Relaxed crystal structures

LiNiIr2 (Imm2), relaxed in r2SCAN:
{"group": "Imm2", "cell": {"a": 2.646, "b": 8.264, "c": 4.631}, "sites": [["Li", "2a", 0, 0, 0], ["Ni", "2b", 0, 0.5, 0.0211], ["Ir", "4d", 0, 0.2412, 0.3342]]}

Li2Ni3Ge (R-3m), relaxed in r2SCAN:
{"group": "R-3m", "cell": {"a": 4.807, "c": 11.356}, "sites": [["Li", "6c", 0, 0, 0.3789], ["Ni", "9d", 0.5, 0, 0.5], ["Ge", "3a", 0, 0, 0]]}

Li2NiCu5 (F222), relaxed in r2SCAN:
{"group": "F222", "cell": {"a": 10.182, "b": 10.179, "c": 7.104}, "sites": [["Li", "8e", 0.1267, 0, 0], ["Li", "8i", 0.25, 0.8771, 0.25], ["Ni", "8e", 0.3803, 0, 0], ["Cu", "8i", 0.25, 0.1259, 0.25], ["Cu", "16k", 0.1241, 0.2524, 0.0026], ["Cu", "16k", 0.0012, 0.1254, 0.2533]]}

Li4Ni9Si3 (R32), relaxed in r2SCAN:
{"group": "R32", "cell": {"a": 9.874, "c": 6.074}, "sites": [["Li", "3a", 0, 0, 0], ["Li", "9d", 0.2513, 0, 0], ["Si", "9d", 0.5181, 0, 0], ["Ni", "9d", 0.751, 0, 0], ["Ni", "18f", 0.2428, 0.4973, 0.0055]]}

Li2Ni3Cu3 (R32), relaxed in r2SCAN:
{"group": "R32", "cell": {"a": 9.997, "c": 6.16}, "sites": [["Li", "3a", 0, 0, 0], ["Li", "9d", 0.2495, 0, 0], ["Cu", "9d", 0.5008, 0, 0], ["Cu", "9d", 0.7482, 0, 0], ["Ni", "18f", 0.2531, 0.503, 0.0066]]}

Li4Ni3Cu9 (R32), relaxed in r2SCAN:
{"group": "R32", "cell": {"a": 10.104, "c": 6.187}, "sites": [["Li", "3a", 0, 0, 0], ["Li", "9d", 0.2516, 0, 0], ["Ni", "9d", 0.5035, 0, 0], ["Cu", "9d", 0.7473, 0, 0], ["Cu", "18f", 0.2507, 0.5001, 0.0047]]}

Li5Ni2Cu13 (R-3m), relaxed in r2SCAN:
{"group": "R-3m", "cell": {"a": 8.061, "c": 12.36}, "sites": [["Li", "9e", 0.5, 0, 0], ["Li", "6c", 0, 0, 0.3986], ["Ni", "6c", 0, 0, 0.1978], ["Cu", "3a", 0, 0, 0], ["Cu", "18h", 0.5029, 0.4971, 0.1987], ["Cu", "18h", 0.5007, 0.4993, 0.4018]]}

Li5Ni3Cu12 (R3m), relaxed in r2SCAN:
{"group": "R3m", "cell": {"a": 8.038, "c": 12.335}, "sites": [["Li", "9b", 0.5026, 0.4974, 0], ["Li", "3a", 0, 0, 0.3981], ["Li", "3a", 0, 0, 0.597], ["Cu", "3a", 0, 0, 0.1956], ["Cu", "3a", 0, 0, 0.7951], ["Cu", "3a", 0, 0, -0.0029], ["Cu", "9b", 0.5037, 0.4963, 0.1985], ["Cu", "9b", 0.4977, 0.5023, 0.8], ["Ni", "9b", 0.5035, 0.4965, 0.4019], ["Cu", "9b", 0.4989, 0.5011, 0.5991]]}

Li5Ni6Cu9 (R-3m), relaxed in r2SCAN:
{"group": "R-3m", "cell": {"a": 7.992, "c": 12.2}, "sites": [["Li", "9e", 0.5, 0, 0], ["Li", "6c", 0, 0, 0.3994], ["Cu", "6c", 0, 0, 0.2007], ["Cu", "3a", 0, 0, 0], ["Cu", "18h", 0.5032, 0.4968, 0.1993], ["Ni", "18h", 0.5022, 0.4978, 0.402]]}

Li2NiCu3 (R-3m), relaxed in r2SCAN:
{"group": "R-3m", "cell": {"a": 4.816, "c": 11.613}, "sites": [["Li", "6c", 0, 0, 0.3735], ["Cu", "9d", 0.5, 0, 0.5], ["Ni", "3a", 0, 0, 0]]}
